Relaxed structures from a DFT study of the Ca adatom on Ca/Si-terminated CrB-type CaSi(001)

They can include metastable forms and reference structures, such as a clean host or a free molecule. Learned potentials proposed many of the starting structures, and made any amorphous part.

The clean face (6 Ca and 6 Si atoms), relaxed in r2SCAN with the first 4 atoms held:
12
Lattice="4.5436 0 0 2.2718 5.3479 0 0 0 25" pbc="T T F"
Ca 4.544 1.48 6.5
Si 4.544 4.614 6.5
Si 2.272 0.734 8.45
Ca 2.272 3.868 8.45
Ca 4.544 1.549 10.463
Si 4.544 4.729 10.476
Si 2.272 0.806 12.456
Ca 2.272 3.967 12.476
Ca 4.544 1.62 14.521
Si 4.544 4.794 14.456
Si 2.272 0.767 16.416
Ca 2.272 4.036 16.591

A slab (30 Ca and 30 Si atoms), relaxed in r2SCAN with the first 20 atoms held:
60
Lattice="11.3591 5.3479 0 0 10.6957 0 0 0 25" pbc="T T F"
Ca 0 1.48 6.5
Si 0 4.614 6.5
Si 4.544 4.614 6.5
Si 9.087 4.614 6.5
Ca 2.272 6.828 6.5
Ca 6.815 6.828 6.5
Si 2.272 9.962 6.5
Si 6.815 9.962 6.5
Ca 4.544 12.176 6.5
Ca 9.087 12.176 6.5
Ca 2.272 3.868 8.45
Ca 6.815 3.868 8.45
Si 0 6.082 8.45
Si 4.544 6.082 8.45
Si 9.087 6.082 8.45
Ca 0 9.216 8.45
Ca 4.544 9.216 8.45
Ca 9.087 9.216 8.45
Si 2.272 11.43 8.45
Si 6.815 11.43 8.45
Ca 0 1.549 10.463
Si 0 4.729 10.476
Si 4.544 4.729 10.476
Si 9.087 4.729 10.476
Ca 2.272 6.897 10.463
Ca 6.815 6.897 10.463
Si 2.272 10.077 10.476
Si 6.815 10.077 10.476
Ca 4.544 12.245 10.463
Ca 9.087 12.245 10.463
Ca 2.272 3.967 12.476
Ca 6.815 3.967 12.476
Si 0 6.154 12.456
Si 4.544 6.154 12.456
Si 9.087 6.154 12.456
Ca 0 9.315 12.476
Ca 4.544 9.315 12.476
Ca 9.087 9.315 12.476
Si 2.272 11.502 12.456
Si 6.815 11.502 12.456
Ca 0 1.62 14.521
Si 0 4.794 14.456
Si 4.544 4.795 14.456
Si 9.087 4.795 14.456
Ca 2.272 6.968 14.521
Ca 6.815 6.968 14.521
Si 2.272 10.142 14.456
Si 6.815 10.142 14.456
Ca 4.544 12.316 14.521
Ca 9.087 12.316 14.521
Si 0 6.115 16.416
Si 4.544 6.115 16.416
Si 9.087 6.115 16.416
Si 2.272 11.463 16.416
Si 6.815 11.463 16.416
Ca 2.272 4.036 16.591
Ca 6.815 4.036 16.591
Ca 0 9.384 16.591
Ca 4.544 9.384 16.591
Ca 9.087 9.384 16.591

A slab (31 Ca and 30 Si atoms), relaxed in r2SCAN with the first 20 atoms held:
61
Lattice="11.3591 5.3479 0 0 10.6957 0 0 0 25" pbc="T T F"
Ca 0 1.48 6.5
Si 0 4.614 6.5
Si 4.544 4.614 6.5
Si 9.087 4.614 6.5
Ca 2.272 6.828 6.5
Ca 6.815 6.828 6.5
Si 2.272 9.962 6.5
Si 6.815 9.962 6.5
Ca 4.544 12.176 6.5
Ca 9.087 12.176 6.5
Ca 2.272 3.868 8.45
Ca 6.815 3.868 8.45
Si 0 6.082 8.45
Si 4.544 6.082 8.45
Si 9.087 6.082 8.45
Ca 0 9.216 8.45
Ca 4.544 9.216 8.45
Ca 9.087 9.216 8.45
Si 2.272 11.43 8.45
Si 6.815 11.43 8.45
Ca 11.357 6.887 10.448
Ca 4.544 12.236 10.448
Ca 9.09 12.235 10.448
Si 4.544 4.724 10.477
Si 9.091 4.719 10.469
Ca 2.27 6.888 10.45
Ca 6.818 6.888 10.45
Si 2.268 10.061 10.485
Si 6.82 10.061 10.485
Si 11.356 10.067 10.469
Ca 2.263 3.956 12.442
Ca 6.824 3.956 12.442
Si 9.097 6.146 12.442
Ca 4.544 9.301 12.444
Si 11.349 11.494 12.442
Si 4.544 6.16 12.461
Ca 9.094 9.307 12.465
Si 2.275 11.487 12.468
Si 6.812 11.487 12.468
Ca 11.353 14.655 12.465
Si 4.544 4.725 14.402
Si 9.107 4.792 14.433
Si 11.339 10.14 14.433
Ca 4.543 12.3 14.448
Ca 0.012 1.598 14.511
Ca 2.247 6.924 14.483
Ca 6.84 6.924 14.483
Si 2.281 10.101 14.459
Si 6.807 10.101 14.459
Ca 9.075 12.294 14.511
Si 4.544 5.989 16.413
Si 9.125 6.147 16.395
Ca 4.543 9.188 16.383
Si 11.321 11.495 16.395
Ca 2.155 4.099 16.495
Ca 6.931 4.099 16.495
Ca 9.103 9.38 16.546
Si 2.336 11.454 16.468
Si 6.75 11.454 16.468
Ca 11.343 14.728 16.546
Ca 4.544 12.295 18.081
